Relaxed surfaces of HfTa2B2C2 (R-3m)

Miller indices refer to the conventional cell with roughly a = 3.1 Å, c = 25.9 Å. A slab's termination, or an adsorbate's site, needn't be the most stable one. Unless it was free, the lattice is the bulk crystal's, which may come from another functional.

A (10-17) slab (10 B, 10 C, 5 Hf and 10 Ta atoms), relaxed in r2SCAN:
35
Lattice="3.1535 0 0 -1.5768 10.6994 0 0 0 24.4856" pbc="T T F"
B 0 3.394 7.604
C 0 0.04 7.729
C 1.577 7.37 7.824
Ta 1.578 1.565 7.871
Hf 0 9.011 7.854
B 1.577 4.023 7.965
Ta 0 5.838 8.125
B 1.577 5.052 9.741
C 1.577 1.626 9.95
Ta 0 3.254 9.999
C 0 9.031 10.047
Hf 1.577 10.657 10.076
Ta 1.577 7.425 10.155
B 0 5.618 10.446
B 0 6.705 11.892
Hf 1.577 1.627 12.243
C 0 3.266 12.187
Ta 1.577 4.866 12.151
Ta 0 9.086 12.335
C 1.577 10.687 12.299
B 1.577 7.248 12.593
B 1.577 8.334 14.039
Ta 0 6.528 14.331
Hf 0 3.295 14.41
C 1.577 4.922 14.439
Ta 0 -0.001 14.487
C 1.577 1.627 14.536
B 0 8.901 14.745
Ta 1.577 8.115 16.361
B 0 9.929 16.52
Ta 1.576 1.688 16.614
Hf 1.576 4.942 16.632
C 0 6.583 16.662
C 0 3.213 16.756
B 1.576 10.559 16.881

A (10-17) slab with C2HfTa2 beyond the crystal's formula (18 B, 20 C, 10 Hf and 20 Ta atoms), relaxed in r2SCAN:
68
Lattice="6.3071 0 0 -1.5768 10.6994 0 0 0 24.4856" pbc="T T F"
B -0.003 3.373 7.638
C 3.154 0.114 7.674
C -0.002 0.058 7.779
C 1.571 7.378 7.812
C 4.729 7.385 7.82
Ta 1.513 1.537 7.903
Ta 4.792 1.535 7.9
Hf 0.003 8.991 7.879
Hf 3.15 8.995 7.877
Ta -0.002 5.847 8.137
B 1.521 4.01 8.205
B 4.78 4.01 8.197
Ta 3.152 5.884 8.151
B 1.569 5.03 9.726
B 4.735 5.034 9.727
Ta 3.153 3.229 9.852
C 1.566 1.597 9.965
C 4.739 1.596 9.963
Ta 0 3.247 10.008
C 0.002 9.027 10.072
C 3.151 9.036 10.069
Hf 4.73 10.644 10.108
Hf 1.576 10.654 10.081
Ta 1.587 7.432 10.169
Ta 4.721 7.442 10.18
B -0.001 5.625 10.449
B 3.156 5.599 10.431
B 0 6.701 11.902
B 3.153 6.698 11.894
C 3.154 3.266 12.141
Ta 1.58 4.86 12.138
Ta 4.728 4.859 12.137
Hf 1.577 1.627 12.243
Hf 4.73 1.627 12.243
C -0.001 3.262 12.199
Ta -0.003 9.092 12.348
Ta 3.156 9.094 12.349
C 1.577 10.691 12.286
C 4.73 10.687 12.344
B 1.577 7.252 12.583
B 4.731 7.255 12.591
B 1.578 8.327 14.036
B 4.728 8.354 14.055
Ta -0.01 6.52 14.316
Ta 3.163 6.51 14.306
Hf 0.001 3.298 14.405
Hf 3.154 3.309 14.377
C 1.575 4.925 14.413
C 4.733 4.917 14.416
Ta 3.153 0.006 14.477
C 1.588 1.656 14.521
C 4.721 1.657 14.522
Ta 0 0.024 14.633
B 0.007 8.922 14.759
B 3.149 8.919 14.758
Ta 1.579 8.105 16.348
Ta 4.732 8.068 16.335
B 0.056 9.943 16.281
B 3.104 9.942 16.288
Ta 1.641 1.716 16.583
Ta 4.669 1.718 16.586
Hf 1.574 4.961 16.606
Hf 4.734 4.958 16.609
C 3.155 3.195 16.707
C 0.005 6.575 16.674
C 3.155 6.568 16.666
C -0.001 3.139 16.812
B 1.58 10.58 16.848

A (10-17) slab with B2 beyond the crystal's formula (22 B, 20 C, 10 Hf and 20 Ta atoms), relaxed in r2SCAN:
72
Lattice="6.3071 0 0 -1.5768 10.6994 0 0 0 28.8732" pbc="T T F"
B -0.003 5.823 9.027
B 1.498 5.121 9.691
B 4.804 5.123 9.691
C 1.574 1.699 9.919
C 4.727 1.701 9.92
C -0.001 9.034 10.033
C 3.152 8.98 10.003
Ta -0.003 3.225 10.057
Ta 3.147 3.166 10.067
Hf 1.577 10.627 10.06
Hf 4.728 10.633 10.062
B 3.151 5.643 10.224
Ta 1.532 7.461 10.266
Ta 4.771 7.456 10.259
B -0.006 5.582 10.687
B 3.155 6.687 11.882
B -0.003 6.705 11.992
C 3.151 3.228 12.145
C -0.002 3.228 12.159
Ta 1.607 4.869 12.187
Ta 4.691 4.87 12.187
C 1.577 10.664 12.245
C 4.731 10.664 12.249
Hf 1.575 1.58 12.271
Hf 4.729 1.586 12.269
Ta 0.006 9.063 12.355
Ta 3.147 9.078 12.387
B 1.592 7.258 12.62
B 4.711 7.263 12.626
B 1.577 8.331 14.085
B 4.732 8.326 14.085
Ta 3.144 6.498 14.336
Hf 0 3.253 14.437
Hf 3.154 3.253 14.437
C 1.572 4.894 14.384
C 4.733 4.899 14.38
Ta 0.009 6.492 14.36
Ta 3.163 0.009 14.538
Ta 6.298 0.014 14.513
C 1.574 1.607 14.493
C 4.735 1.612 14.489
B -0.002 8.88 14.788
B 3.153 8.875 14.788
B 0.019 9.943 16.247
B 3.138 9.948 16.253
Ta 1.584 8.128 16.486
Ta 4.724 8.142 16.518
Hf 1.578 4.92 16.605
Hf 4.732 4.926 16.602
C 0 6.541 16.625
C 3.154 6.542 16.628
Ta 1.616 1.636 16.686
Ta 4.7 1.637 16.686
C 0.002 3.278 16.714
C 3.156 3.279 16.728
B 4.733 10.501 16.882
B 1.575 10.519 16.991
B 0.006 0.924 18.186
B 3.156 0.863 18.649
Ta -0.041 9.749 18.615
Ta 3.198 9.744 18.607
Ta 0.003 3.282 18.816
Ta 3.16 3.341 18.806
Hf 0.003 6.573 18.811
Hf 3.153 6.579 18.814
C 4.731 8.172 18.84
C 1.578 8.225 18.87
C 1.58 4.805 18.953
C 4.733 4.808 18.954
B 1.503 1.384 19.182
B 4.809 1.385 19.182
B 0.003 0.683 19.846
